Relaxed structures from a DFT study of N on O's site next to N on O's site in La2O3 (P-3m1)

They can include metastable forms and reference structures, such as a clean host or a free molecule. Learned potentials proposed many of the starting structures, and made any amorphous part.

A periodic cell (La48N2O70, charge +3, net moment 1 μB), relaxed in HSE06:
120
Lattice="0 13.5758 0 11.757 -6.7879 0 0 -6.7879 -12.2783" pbc="T T T"
N 1.397 5.35 -11.964
O 9.81 -7.96 -11.382
O 5.906 -7.913 -11.389
O -0.001 -4.544 -11.411
O 3.924 -4.488 -11.386
O 7.829 -4.547 -11.404
O 11.699 -4.456 -11.375
O 9.844 -1.24 -11.379
O 1.937 -1.103 -11.361
O 5.871 -1.101 -11.393
O 3.915 2.291 -11.428
O 7.851 2.228 -11.348
La 5.851 1.152 -10.758
La 7.841 -9.07 -10.726
La 9.764 -5.702 -10.736
La 1.969 -5.585 -10.724
La 5.876 -5.649 -10.743
La 0.01 -2.292 -10.743
La 7.793 -2.286 -10.737
La 3.913 -2.227 -10.735
La 9.824 1.063 -10.721
La 1.946 1.184 -10.734
La 3.976 4.517 -10.723
La 11.522 -2.408 -10.182
O 3.684 -6.896 -9.42
O 1.951 -3.502 -9.294
O 1.986 3.513 -9.321
O 5.763 3.465 -9.297
O 0.066 6.743 -9.284
O 7.846 -6.806 -9.204
O 9.692 -3.487 -9.177
O 5.898 -3.377 -9.229
O 3.912 0.057 -9.215
O 9.822 -10.225 -9.149
O 11.75 -6.745 -9.142
O 7.896 -0.065 -9.146
La 9.798 -7.949 -7.691
La 7.795 -4.554 -7.678
La 3.884 -4.496 -7.725
La 1.965 -1.072 -7.696
La 5.91 -1.102 -7.728
La 7.913 2.248 -7.68
La 3.973 2.296 -7.716
La 5.904 5.637 -7.688
La 1.959 5.659 -7.678
La 0.006 9.06 -7.68
La 11.694 -4.645 -7.614
La 9.706 -1.127 -7.579
O 5.798 -5.679 -7.09
O 11.708 -2.322 -7.148
O 3.909 -2.245 -7.093
O 5.931 1.176 -7.068
O 9.748 -5.694 -6.983
O 7.818 -2.298 -6.975
O 0.059 -2.248 -7.047
O 9.822 1.104 -6.986
O 1.982 1.172 -7.042
O 7.815 4.501 -7.041
O 3.928 4.562 -7.023
O 1.964 7.918 -7.033
O 9.789 -7.958 -5.255
O 3.895 -4.5 -5.292
O 5.899 -1.098 -5.304
O 3.969 2.298 -5.296
O 7.786 -4.572 -5.211
O 11.735 -4.568 -5.236
O 9.808 -1.151 -5.186
O 7.919 2.283 -5.188
O 11.753 2.262 -5.245
O 1.901 5.64 -5.231
O 5.902 5.679 -5.238
O 2.009 -1.074 -5.13
La 4.011 -2.269 -4.7
La 2.023 1.249 -4.665
La 9.744 -5.691 -4.562
La 5.804 -5.644 -4.598
La 0.001 -2.267 -4.601
La 7.807 -2.294 -4.551
La 11.752 -2.323 -4.583
La 9.833 1.1 -4.554
La 5.922 1.158 -4.601
La 7.813 4.543 -4.591
La 3.919 4.553 -4.588
La 1.954 7.908 -4.599
O 9.805 -3.453 -3.064
O 5.821 -3.331 -3.132
O 7.818 -0.019 -3.05
O 4.025 0.091 -3.102
O 1.967 3.35 -3.136
O 5.871 3.411 -3.075
O 3.896 6.83 -3.129
O 11.731 -6.909 -2.957
O 7.953 6.715 -2.982
O 0.009 6.894 -2.984
O 1.893 10.225 -2.993
O 10.032 3.501 -2.859
La 2.195 -0.988 -2.096
La 11.748 2.189 -1.554
La 5.876 5.674 -1.552
La 9.741 5.664 -1.556
La 3.893 9.117 -1.558
La 7.866 -4.548 -1.52
La 9.804 -1.169 -1.543
La 5.924 -1.109 -1.541
La 0.014 2.208 -1.545
La 3.954 2.307 -1.542
La 7.841 2.253 -1.535
La 1.95 5.684 -1.535
O 9.802 -5.687 -0.85
O 7.846 -2.295 -0.886
O 3.873 -2.156 -0.899
O 2.018 1.06 -0.904
O 9.793 1.093 -0.893
O 5.888 1.152 -0.874
O 0.023 4.494 -0.918
O 7.811 4.517 -0.89
O 3.907 4.564 -0.896
O 1.961 7.936 -0.867
O 5.866 7.952 -0.931
N 0.563 11.618 -0.314

A periodic cell (La48N2O70, charge +2, net moment 2 μB), relaxed in HSE06:
120
Lattice="0 13.5758 0 11.757 -6.7879 0 0 -6.7879 -12.2783" pbc="T T T"
O 11.655 -11.208 -11.42
O 5.902 -7.939 -11.377
O 9.775 -7.891 -11.406
O 3.921 -4.499 -11.372
O 7.847 -4.525 -11.411
O 11.731 -4.518 -11.382
O 5.893 -1.169 -11.415
O 1.961 -1.108 -11.391
O 9.779 -1.15 -11.384
O 3.954 2.129 -11.427
O 7.843 2.248 -11.407
La 5.924 -5.638 -10.781
La 7.864 -9.07 -10.736
La 11.73 -8.964 -10.744
La 9.793 -5.648 -10.74
La 1.836 -5.367 -10.696
La 7.841 -2.276 -10.74
La 3.924 -2.235 -10.739
La 1.936 1.149 -10.737
La 5.932 1.062 -10.746
La 9.789 1.114 -10.734
La 4.105 4.277 -10.691
La 11.665 -2.305 -10.603
N 3.161 -7.219 -9.782
O 1.957 3.446 -9.364
O 0.014 6.775 -9.356
O 1.927 -3.38 -9.291
O 9.856 -3.351 -9.285
O 5.87 3.345 -9.281
O 9.756 -10.163 -9.179
O 7.826 -6.782 -9.168
O 11.739 -6.767 -9.219
O 5.903 -3.413 -9.172
O 3.959 -0.021 -9.171
O 7.835 -0.017 -9.208
N 4.091 -6.712 -9.113
La 9.792 -7.912 -7.7
La 11.718 -4.554 -7.674
La 7.79 -4.535 -7.664
La 1.97 -1.094 -7.698
La 5.89 -1.114 -7.689
La 9.756 -1.135 -7.664
La 3.965 2.234 -7.665
La 7.884 2.259 -7.665
La 11.751 2.281 -7.678
La 3.949 -4.47 -7.614
La 1.911 5.605 -7.634
La 5.956 5.65 -7.6
O 0.02 -2.253 -7.07
O 1.96 1.169 -7.071
O 3.938 4.522 -7.055
O 1.97 7.904 -7.074
O 5.866 -5.666 -6.968
O 9.769 -5.636 -7.035
O 7.842 -2.271 -7.019
O 11.719 -2.28 -7.041
O 3.914 -2.239 -7.029
O 9.825 1.113 -7.035
O 5.92 1.152 -7.011
O 7.856 4.504 -6.992
O 9.808 -7.908 -5.276
O 11.74 -4.535 -5.257
O 1.969 -1.097 -5.251
O 3.94 2.255 -5.256
O 0.015 9.055 -5.283
O 3.907 -4.509 -5.224
O 7.806 -4.515 -5.205
O 5.884 -1.115 -5.249
O 9.787 -1.134 -5.231
O 7.892 2.268 -5.193
O 1.95 5.618 -5.206
O 5.896 5.644 -5.196
La 9.766 -5.659 -4.579
La -0.001 -2.258 -4.635
La 11.725 -2.28 -4.564
La 3.937 -2.245 -4.607
La 7.825 -2.248 -4.566
La 5.92 1.147 -4.565
La 9.846 1.115 -4.565
La 1.956 1.173 -4.624
La 3.934 4.506 -4.575
La 1.947 7.895 -4.589
La 5.864 -5.664 -4.539
La 7.878 4.541 -4.546
O 9.826 -3.409 -3.068
O 0.033 -0.035 -3.057
O 7.834 -0.008 -3.06
O 5.866 3.374 -3.064
O 0.002 6.822 -3.12
O 3.895 6.81 -3.076
O 7.881 6.775 -3.095
O 1.925 10.244 -3.06
O 5.792 -3.339 -3.026
O 3.891 -0.017 -3.027
O 1.958 3.286 -3.044
O 9.933 3.477 -3.019
La 1.971 -1.115 -1.802
La 7.853 -4.538 -1.553
La 11.742 -4.512 -1.563
La 9.78 -1.11 -1.563
La 7.839 2.256 -1.569
La 5.89 5.626 -1.567
La 1.961 5.681 -1.556
La 3.917 9.039 -1.566
La 5.844 -1.156 -1.519
La 3.887 2.239 -1.523
La 9.859 5.646 -1.518
La 0.016 9.126 -1.521
O 9.805 -5.674 -0.9
O 7.832 -2.271 -0.906
O 5.878 1.127 -0.901
O 9.811 1.157 -0.918
O 3.906 4.519 -0.909
O 7.863 4.516 -0.923
O 0.001 4.562 -0.926
O 1.938 7.94 -0.904
O 5.897 7.896 -0.941
O 3.793 -2.245 -0.762
O 1.912 1.023 -0.76
O 0.19 11.431 -0.684

A periodic cell (La48N2O70, charge -2), relaxed in HSE06:
120
Lattice="0 13.5758 0 11.757 -6.7879 0 0 -6.7879 -12.2783" pbc="T T T"
O 11.743 -11.302 -11.387
O 9.801 -7.918 -11.38
O 3.931 -4.51 -11.392
O 7.842 -4.518 -11.39
O 11.748 -4.543 -11.384
O 1.957 -1.14 -11.395
O 5.88 -1.136 -11.389
O 9.781 -1.124 -11.39
O 3.919 2.202 -11.35
O 7.844 2.261 -11.386
O 5.927 -7.89 -11.35
N 1.93 5.674 -11.325
La 3.906 4.529 -10.83
La 7.846 -9.059 -10.724
La 1.964 -5.671 -10.747
La 9.79 -5.655 -10.722
La 5.871 -5.643 -10.725
La 0.008 -2.258 -10.721
La 3.914 -2.257 -10.719
La 7.835 -2.261 -10.724
La 1.947 1.122 -10.723
La 5.891 1.124 -10.725
La 9.805 1.128 -10.725
La 0.015 4.532 -10.748
O 9.811 -10.173 -9.201
O 7.866 -6.768 -9.188
O 5.867 -3.373 -9.199
O 9.726 -3.424 -9.178
O 1.969 -3.31 -9.172
O 3.918 -0.052 -9.183
O 0.005 -0.02 -9.206
O 7.826 -0.013 -9.212
O 5.965 3.336 -9.174
O 4.004 -6.675 -9.142
O 11.656 0.063 -9.144
O 1.923 3.26 -9.138
La 1.959 5.669 -7.757
La 9.807 -7.923 -7.68
La 3.932 -4.532 -7.681
La 7.873 -4.522 -7.684
La 1.971 -1.161 -7.66
La 5.862 -1.144 -7.665
La 9.793 -1.119 -7.698
La 0.034 2.258 -7.694
La 3.899 2.266 -7.712
La 7.801 2.273 -7.691
La 11.731 2.252 -7.691
La 5.877 5.681 -7.718
O 0.007 4.534 -7.075
O 3.913 4.544 -7.092
O 1.955 7.925 -7.058
O 9.825 -5.672 -7.024
O 5.902 -5.639 -7.011
O 0.001 -2.265 -6.999
O 3.925 -2.268 -6.967
O 7.826 -2.257 -7.014
O 1.97 1.097 -6.997
O 5.857 1.112 -7.023
O 9.76 1.137 -7.022
O 7.841 4.538 -7.037
O 7.875 -4.531 -5.257
O 9.809 -1.137 -5.265
O 11.733 2.245 -5.268
O 0.021 2.282 -5.257
O 3.908 2.296 -5.282
O 7.809 2.278 -5.255
O 1.953 5.662 -5.312
O 5.877 5.659 -5.28
O 9.794 -7.932 -5.242
O 3.923 -4.531 -5.221
O 1.965 -1.15 -5.187
O 5.871 -1.14 -5.204
La 9.834 -5.667 -4.588
La 5.904 -5.647 -4.588
La 0.001 -2.288 -4.561
La 7.843 -2.275 -4.581
La 1.979 1.128 -4.567
La 5.844 1.136 -4.585
La 9.762 1.128 -4.595
La 0.016 4.538 -4.614
La 7.828 4.529 -4.599
La 3.907 4.556 -4.619
La 1.946 7.926 -4.598
La 3.919 -2.275 -4.523
O 11.67 -6.73 -3.105
O 5.979 -3.457 -3.134
O 9.808 -3.381 -3.067
O 7.909 0.03 -3.101
O 3.955 0.134 -3.14
O 1.96 3.447 -3.096
O 5.873 3.413 -3.072
O 9.769 3.374 -3.091
O 3.909 6.703 -3.107
O 0.01 6.767 -3.08
O 7.825 6.779 -3.078
O 1.875 10.069 -3.137
La 7.829 -4.522 -1.554
La 11.744 -4.519 -1.554
La 9.8 -1.133 -1.555
La 3.931 2.272 -1.556
La 7.845 2.262 -1.557
La 1.964 5.651 -1.56
La 5.87 5.652 -1.558
La 9.789 5.665 -1.555
La 0.008 9.037 -1.554
La 5.863 -1.138 -1.531
La 3.914 9.066 -1.531
La 1.973 -1.135 -1.448
N 3.949 -2.28 -0.953
O 9.791 -5.654 -0.893
O 7.854 -2.27 -0.889
O 11.755 -2.258 -0.89
O 5.887 1.149 -0.895
O 9.793 1.125 -0.889
O 1.959 1.192 -0.929
O 3.921 4.534 -0.884
O 7.834 4.524 -0.899
O 11.708 4.496 -0.929
O 1.947 7.904 -0.887
O 5.892 7.908 -0.892

A periodic cell (La48N2O70, charge +3, net moment 1 μB), relaxed in DD-r2SCAN (22.5% exact exchange):
120
Lattice="0 13.59 0 11.7693 -6.795 0 0 -6.795 -12.2225" pbc="T T T"
N 1.397 5.352 -11.907
O 0.003 -4.548 -11.358
O 7.836 -4.549 -11.351
O 3.92 2.293 -11.368
O 9.819 -7.962 -11.329
O 5.906 -7.925 -11.331
O 3.923 -4.499 -11.326
O 11.713 -4.449 -11.316
O 9.861 -1.239 -11.321
O 1.94 -1.104 -11.305
O 5.877 -1.105 -11.334
O 7.859 2.233 -11.297
La 7.851 -9.079 -10.673
La 5.883 -5.656 -10.685
La 9.773 -5.704 -10.683
La 1.966 -5.598 -10.677
La 0.007 -2.29 -10.687
La 7.803 -2.287 -10.683
La 3.916 -2.232 -10.678
La 9.832 1.074 -10.668
La 1.947 1.181 -10.676
La 5.863 1.151 -10.698
La 3.974 4.52 -10.675
La 11.534 -2.406 -10.122
O 3.702 -6.899 -9.359
O 1.992 3.513 -9.267
O 7.854 -6.808 -9.165
O 1.951 -3.494 -9.243
O 5.903 -3.384 -9.184
O 3.912 0.05 -9.17
O 5.781 3.459 -9.245
O 0.074 6.76 -9.24
O 9.829 -10.232 -9.125
O 11.762 -6.753 -9.114
O 9.695 -3.487 -9.133
O 7.897 -0.056 -9.118
La 9.805 -7.953 -7.665
La 3.891 -4.508 -7.695
La 1.969 -1.082 -7.669
La 5.911 -1.105 -7.697
La 3.972 2.298 -7.686
La 7.91 2.256 -7.655
La 5.905 5.644 -7.66
La 0.007 9.067 -7.654
La 7.804 -4.555 -7.646
La 11.71 -4.646 -7.584
La 9.714 -1.12 -7.551
La 1.965 5.667 -7.638
O 5.809 -5.686 -7.057
O 3.914 -2.253 -7.062
O 11.717 -2.319 -7.125
O 9.763 -5.697 -6.957
O 0.054 -2.249 -7.024
O 9.827 1.112 -6.965
O 1.981 1.168 -7.014
O 5.932 1.173 -7.039
O 7.824 4.51 -7.016
O 3.933 4.565 -6.99
O 1.967 7.927 -7
O 7.826 -2.294 -6.949
O 3.903 -4.509 -5.257
O 5.904 -1.104 -5.273
O 3.967 2.3 -5.265
O 9.797 -7.962 -5.232
O 7.799 -4.571 -5.183
O 11.75 -4.566 -5.207
O 9.817 -1.145 -5.16
O 7.922 2.289 -5.165
O 11.764 2.265 -5.222
O 1.907 5.647 -5.198
O 5.907 5.682 -5.206
O 2.013 -1.078 -5.097
La 4.017 -2.277 -4.671
La 11.765 -9.064 -4.584
La 5.821 -5.654 -4.567
La 11.761 -2.315 -4.553
La 2.021 1.248 -4.638
La 5.926 1.158 -4.576
La 7.825 4.549 -4.562
La 3.925 4.555 -4.557
La 1.954 7.921 -4.568
La 9.759 -5.695 -4.536
La 7.82 -2.292 -4.525
La 9.84 1.111 -4.527
O 9.819 -3.447 -3.052
O 5.834 -3.341 -3.105
O 4.036 0.09 -3.088
O 1.969 3.355 -3.108
O 5.877 3.411 -3.057
O 3.901 6.834 -3.097
O 11.738 -6.911 -2.954
O 7.828 -0.013 -3.038
O 7.949 6.734 -2.977
O 0.01 6.892 -2.979
O 1.887 10.227 -2.982
O 10.028 3.502 -2.863
La 2.197 -0.991 -2.1
La 3.899 9.118 -1.554
La 7.867 -4.549 -1.524
La 9.815 -1.165 -1.544
La 5.928 -1.11 -1.539
La 0.014 2.216 -1.546
La 11.764 2.201 -1.545
La 3.958 2.307 -1.539
La 7.848 2.258 -1.537
La 1.954 5.687 -1.535
La 5.88 5.681 -1.549
La 9.756 5.673 -1.547
O 9.811 -5.691 -0.854
O 7.854 -2.293 -0.888
O 3.87 -2.159 -0.901
O 2.018 1.052 -0.906
O 9.807 1.101 -0.896
O 5.894 1.151 -0.871
O 0.021 4.501 -0.917
O 7.824 4.528 -0.891
O 3.912 4.565 -0.893
O 1.958 7.945 -0.864
O 5.872 7.959 -0.925
N 0.564 11.635 -0.315

A periodic cell (La48N2O70, charge +2, net moment 2 μB), relaxed in DD-r2SCAN (22.5% exact exchange):
120
Lattice="0 13.59 0 11.7693 -6.795 0 0 -6.795 -12.2225" pbc="T T T"
O 11.662 -11.228 -11.36
O 7.849 -4.533 -11.35
O 5.895 -1.173 -11.356
O 3.951 2.126 -11.369
O 5.899 -7.952 -11.317
O 9.781 -7.902 -11.346
O 3.917 -4.51 -11.312
O 11.74 -4.523 -11.316
O 9.79 -1.157 -11.32
O 1.955 -1.12 -11.334
O 7.843 2.248 -11.346
La 7.867 -9.081 -10.678
La 11.734 -8.98 -10.686
La 9.797 -5.656 -10.679
La 5.924 -5.648 -10.722
La 7.845 -2.283 -10.681
La 3.924 -2.242 -10.681
La 1.935 1.137 -10.676
La 5.931 1.058 -10.689
La 9.789 1.114 -10.673
La 1.832 -5.376 -10.64
La 4.105 4.275 -10.639
La 11.68 -2.308 -10.547
N 3.142 6.347 -9.753
O 1.958 3.436 -9.297
O 0.008 6.781 -9.291
O 11.749 -6.783 -9.173
O 1.929 -3.382 -9.233
O 9.855 -3.364 -9.23
O 7.836 -0.02 -9.163
O 5.877 3.348 -9.224
O 9.768 -10.181 -9.14
O 7.829 -6.796 -9.131
N 4.066 -6.733 -9.081
O 5.897 -3.417 -9.133
O 3.949 -0.023 -9.135
La 9.797 -7.927 -7.666
La 1.964 -1.105 -7.665
La 5.89 -1.12 -7.655
La 11.727 -4.562 -7.643
La 3.944 -4.477 -7.586
La 7.797 -4.544 -7.633
La 9.762 -1.14 -7.63
La 3.955 2.236 -7.633
La 7.878 2.256 -7.632
La 11.754 2.274 -7.647
La 1.904 5.607 -7.593
La 5.954 5.647 -7.57
O 9.775 -5.65 -7.006
O 0.013 -2.262 -7.037
O 7.843 -2.278 -6.988
O 11.724 -2.288 -7.004
O 3.912 -2.244 -6.996
O 5.913 1.147 -6.981
O 9.823 1.111 -7.001
O 1.955 1.161 -7.035
O 3.935 4.525 -7.019
O 7.859 4.504 -6.962
O 1.967 7.91 -7.039
O 5.864 -5.678 -6.947
O 0.006 9.058 -5.252
O 9.811 -7.923 -5.245
O 3.908 -4.518 -5.194
O 7.81 -4.527 -5.179
O 11.747 -4.543 -5.224
O 1.965 -1.107 -5.208
O 5.885 -1.122 -5.218
O 9.791 -1.139 -5.195
O 3.934 2.256 -5.225
O 7.888 2.265 -5.161
O 1.943 5.622 -5.167
O 5.898 5.645 -5.164
La 11.759 -9.063 -4.608
La 9.773 -5.672 -4.55
La 3.938 -2.254 -4.578
La 1.952 1.169 -4.595
La 1.943 7.906 -4.557
La 5.866 -5.674 -4.514
La 7.827 -2.259 -4.536
La 11.73 -2.287 -4.531
La 5.912 1.142 -4.534
La 9.844 1.115 -4.535
La 3.931 4.509 -4.542
La 7.88 4.538 -4.516
O 9.824 -3.42 -3.05
O 11.763 0.035 -3.088
O 3.897 6.812 -3.057
O 7.885 6.777 -3.072
O 5.803 -3.352 -3.014
O 0.016 -0.035 -3.04
O 3.9 -0.014 -3.016
O 7.832 -0.012 -3.037
O 1.953 3.293 -3.025
O 5.864 3.372 -3.043
O 9.929 3.468 -3.006
O 1.923 10.232 -3.046
La 1.969 -1.121 -1.798
La 11.745 -4.525 -1.558
La 9.785 -1.114 -1.557
La 7.843 2.255 -1.564
La 5.892 5.629 -1.564
La 1.955 5.677 -1.553
La 3.913 9.039 -1.563
La 7.853 -4.545 -1.549
La 5.849 -1.157 -1.516
La 3.889 2.239 -1.519
La 9.862 5.649 -1.511
La 0.012 9.123 -1.514
O 9.806 -5.685 -0.891
O 7.835 -2.276 -0.901
O 11.762 -2.237 -0.924
O 5.88 1.125 -0.895
O 9.816 1.155 -0.909
O 3.906 4.519 -0.905
O 7.868 4.518 -0.918
O 1.935 7.939 -0.897
O 5.896 7.901 -0.937
O 3.791 -2.252 -0.766
O 1.908 1.016 -0.761
O 0.191 11.44 -0.681

A periodic cell (La48N2O70, charge -2), relaxed in DD-r2SCAN (22.5% exact exchange):
120
Lattice="0 13.59 0 11.7693 -6.795 0 0 -6.795 -12.2225" pbc="T T T"
O 11.754 -11.312 -11.333
O 5.934 -7.896 -11.292
O 9.812 -7.925 -11.324
O 3.935 -4.514 -11.336
O 7.851 -4.522 -11.334
O 11.761 -4.548 -11.328
O 1.959 -1.141 -11.338
O 5.886 -1.137 -11.332
O 9.79 -1.124 -11.335
O 3.922 2.204 -11.293
O 7.851 2.263 -11.328
N 1.93 5.681 -11.269
La 3.908 4.535 -10.77
La 7.853 -9.066 -10.67
La 1.965 -5.679 -10.691
La 9.801 -5.661 -10.668
La 5.877 -5.649 -10.672
La 0.007 -2.261 -10.668
La 3.918 -2.26 -10.666
La 7.844 -2.263 -10.67
La 1.95 1.124 -10.67
La 5.895 1.127 -10.67
La 9.816 1.13 -10.672
La 0.016 4.538 -10.691
O 9.82 -10.184 -9.159
O 5.875 -3.378 -9.156
O 0.004 -0.018 -9.162
O 7.837 -0.011 -9.168
O 7.874 -6.775 -9.148
O 4.001 -6.693 -9.105
O 9.743 -3.425 -9.136
O 1.969 -3.32 -9.13
O 3.921 -0.048 -9.141
O 11.672 0.061 -9.106
O 1.929 3.276 -9.101
O 5.961 3.347 -9.134
La 9.817 -7.93 -7.651
La 3.933 -4.533 -7.651
La 7.875 -4.527 -7.655
La 9.803 -1.122 -7.669
La 0.029 2.262 -7.665
La 3.905 2.269 -7.684
La 7.814 2.274 -7.661
La 11.747 2.258 -7.662
La 1.962 5.673 -7.731
La 5.882 5.684 -7.69
La 1.972 -1.158 -7.629
La 5.869 -1.144 -7.635
O 3.917 4.546 -7.06
O 9.832 -5.676 -6.996
O 5.905 -5.646 -6.985
O 0.001 -2.266 -6.971
O 7.834 -2.259 -6.987
O 1.97 1.103 -6.971
O 5.866 1.115 -6.996
O 9.774 1.139 -6.994
O 0.006 4.539 -7.046
O 7.849 4.542 -7.011
O 1.958 7.933 -7.029
O 3.928 -2.269 -6.941
O 3.914 2.296 -5.253
O 1.956 5.668 -5.282
O 5.883 5.664 -5.252
O 9.803 -7.938 -5.213
O 3.926 -4.534 -5.194
O 7.879 -4.535 -5.23
O 1.967 -1.148 -5.163
O 5.877 -1.14 -5.178
O 9.819 -1.137 -5.237
O 11.748 2.25 -5.238
O 0.018 2.283 -5.228
O 7.821 2.279 -5.227
La 5.906 -5.654 -4.562
La 9.839 -5.67 -4.562
La 7.85 -2.275 -4.555
La 5.854 1.137 -4.559
La 9.777 1.131 -4.569
La 0.015 4.542 -4.588
La 7.836 4.534 -4.573
La 3.911 4.557 -4.594
La 1.95 7.932 -4.573
La 0.002 -2.285 -4.533
La 3.921 -2.275 -4.492
La 1.979 1.13 -4.54
O 11.692 -6.744 -3.089
O 5.981 -3.457 -3.118
O 9.816 -3.385 -3.056
O 7.91 0.028 -3.087
O 3.955 0.123 -3.122
O 1.963 3.447 -3.082
O 5.88 3.416 -3.062
O 9.779 3.378 -3.076
O 3.915 6.719 -3.094
O 0.008 6.776 -3.068
O 7.833 6.788 -3.065
O 1.882 10.091 -3.119
La 7.837 -4.526 -1.552
La 11.758 -4.523 -1.553
La 9.809 -1.133 -1.553
La 3.933 2.275 -1.554
La 7.852 2.264 -1.555
La 1.966 5.658 -1.557
La 5.877 5.66 -1.556
La 9.8 5.67 -1.554
La 0.006 9.048 -1.552
La 1.975 -1.137 -1.454
La 5.868 -1.14 -1.533
La 3.919 9.077 -1.533
N 3.954 -2.283 -0.955
O 9.802 -5.66 -0.895
O 7.863 -2.272 -0.889
O 11.767 -2.259 -0.892
O 9.802 1.126 -0.89
O 1.961 1.195 -0.931
O 5.892 1.152 -0.896
O 3.924 4.54 -0.885
O 7.841 4.529 -0.899
O 11.718 4.5 -0.931
O 1.948 7.912 -0.888
O 5.899 7.916 -0.891

A periodic cell (La48N2O70, charge +3, net moment 1 μB), relaxed in r2SCAN:
120
Lattice="0 13.632 0 11.8057 -6.816 0 0 -6.816 -12.2535" pbc="T T T"
N 1.406 5.372 -11.938
O 9.849 -7.988 -11.357
O 5.924 -7.949 -11.361
O 0.004 -4.563 -11.387
O 7.861 -4.564 -11.38
O 3.934 -4.513 -11.357
O 5.895 -1.108 -11.363
O 3.931 2.302 -11.398
O 11.75 -4.464 -11.344
O 9.891 -1.241 -11.349
O 1.946 -1.107 -11.333
O 7.883 2.24 -11.325
La 7.873 -9.106 -10.699
La 5.9 -5.673 -10.71
La 9.803 -5.722 -10.708
La 1.972 -5.62 -10.704
La 0.008 -2.298 -10.713
La 7.827 -2.296 -10.708
La 3.928 -2.24 -10.704
La 9.862 1.077 -10.692
La 1.954 1.185 -10.7
La 5.88 1.156 -10.724
La 3.982 4.537 -10.703
La 11.572 -2.412 -10.15
O 3.715 -6.919 -9.383
O 1.957 -3.507 -9.267
O 2.001 3.525 -9.293
O 5.797 3.471 -9.269
O 0.074 6.784 -9.263
O 7.877 -6.829 -9.189
O 9.722 -3.5 -9.157
O 5.922 -3.395 -9.209
O 3.925 0.053 -9.195
O 9.861 -10.265 -9.146
O 11.798 -6.774 -9.135
O 7.921 -0.056 -9.138
La 9.836 -7.979 -7.687
La 7.827 -4.571 -7.667
La 3.902 -4.522 -7.717
La 1.975 -1.084 -7.69
La 5.93 -1.107 -7.719
La 3.985 2.306 -7.708
La 7.936 2.263 -7.676
La 1.971 5.684 -7.658
La 5.923 5.662 -7.681
La 0.007 9.094 -7.676
La 11.744 -4.66 -7.605
La 9.744 -1.126 -7.57
O 5.825 -5.703 -7.074
O 3.927 -2.259 -7.082
O 11.754 -2.327 -7.135
O 5.951 1.178 -7.058
O 9.791 -5.716 -6.975
O 0.055 -2.257 -7.043
O 7.85 -2.302 -6.966
O 9.859 1.114 -6.982
O 1.988 1.175 -7.034
O 7.848 4.524 -7.034
O 3.945 4.58 -7.006
O 1.973 7.951 -7.017
O 3.914 -4.522 -5.271
O 5.923 -1.106 -5.287
O 3.981 2.308 -5.278
O 9.828 -7.988 -5.247
O 7.822 -4.586 -5.195
O 11.785 -4.583 -5.22
O 9.846 -1.15 -5.171
O 7.948 2.295 -5.179
O 11.8 2.273 -5.236
O 1.913 5.665 -5.21
O 5.925 5.7 -5.219
O 2.019 -1.081 -5.119
La 4.029 -2.282 -4.683
La 11.802 -9.092 -4.595
La 5.837 -5.671 -4.577
La 11.798 -2.324 -4.563
La 5.946 1.162 -4.586
La 2.029 1.252 -4.648
La 3.937 4.57 -4.566
La 7.85 4.562 -4.572
La 1.96 7.946 -4.577
La 9.788 -5.714 -4.545
La 7.843 -2.301 -4.534
La 9.871 1.114 -4.536
O 9.848 -3.461 -3.058
O 5.852 -3.351 -3.116
O 4.051 0.091 -3.096
O 1.975 3.366 -3.118
O 5.896 3.421 -3.064
O 3.912 6.857 -3.107
O 11.772 -6.932 -2.96
O 7.851 -0.013 -3.044
O 7.976 6.753 -2.983
O 0.011 6.915 -2.985
O 1.893 10.256 -2.99
O 10.058 3.511 -2.87
La 2.201 -0.996 -2.103
La 0.013 2.223 -1.553
La 5.9 5.698 -1.554
La 9.792 5.687 -1.55
La 3.911 9.147 -1.561
La 7.893 -4.564 -1.529
La 9.845 -1.168 -1.549
La 5.946 -1.112 -1.546
La 11.801 2.212 -1.549
La 3.97 2.314 -1.546
La 7.874 2.265 -1.543
La 1.959 5.706 -1.54
O 9.842 -5.71 -0.855
O 7.878 -2.3 -0.89
O 3.882 -2.166 -0.904
O 2.023 1.056 -0.909
O 9.839 1.105 -0.896
O 5.912 1.156 -0.873
O 0.021 4.515 -0.92
O 7.85 4.541 -0.892
O 3.924 4.58 -0.896
O 1.964 7.971 -0.866
O 5.89 7.984 -0.928
N 0.562 11.669 -0.315
